K3BaSe2Br (P4/mmm)

The formula and the starting structure were drawn at random, so another structure may well be more stable.

Method
Structure relaxed by PBEsol in the program VASP. Also run on that structure: G0W0@PBE (VASP) and SCAN (GPAW). Relaxed separately: the machine-learned potential PET-OMat-S.

Computing times, on virtual CPUs of a shared Intel Xeon server
Method | k-points | One run
PBEsol (VASP) | 4×4×4 | not given
SCAN (GPAW) | 4×4×4 | 5 min on 2 CPUs
B3LYP (PySCF) | 2×2×2 | not given
G0W0@PBE (VASP) | 2×2×2 | not given
PET-OMat-S | n/a | under 1 s on 1 CPU
One run is the wall time to compute the 7-atom cell from scratch, at fixed geometry with those k-points, plus any analysis of its bands, orbitals and charges, which differs between methods.

The G0W0@PBE gap is rough, as its k-mesh is coarse. The formation energy's elemental references include the Br2 molecule.

Structure
Tetragonal, P4/mmm (No. 123), with a = 6.523 Å, c = 6.449 Å
K 2f (0, 1/2, 0), 1d (1/2, 1/2, 1/2)
Se 2e (0, 1/2, 1/2)
Br 1a (0, 0, 0)
Ba 1b (0, 0, 1/2)

Ba has 2 Br at 3.22 and 4 Se at 3.26 Å.

Stability
At 0 K, PBEsol finds no imaginary vibration at the zone centre, though local-orbital rev-vdW-DF2 in the program CP2K finds a vibration that is very soft or unstable.

Properties
Band gap (eV): PBEsol gives 1.01, G0W0@PBE gives 2.12, SCAN gives 1.24
Formation energy (eV/atom): PBEsol gives −1.470, PET-OMat-S gives −1.478
Volume per atom (Å³): PBEsol gives 39.20, PET-OMat-S gives 41.54
Bulk modulus (GPa): PET-OMat-S gives 20
Harmonic-mean electron mass (m_e): PBEsol gives 0.335
Shear modulus (GPa): PET-OMat-S gives 9
Debye temperature from elasticity (K): PET-OMat-S gives 168
Highest TO phonon at Γ (cm⁻¹): PBEsol gives 140, PET-OMat-S gives 125

In PBEsol the gap is direct; the valence edge is mainly Se p.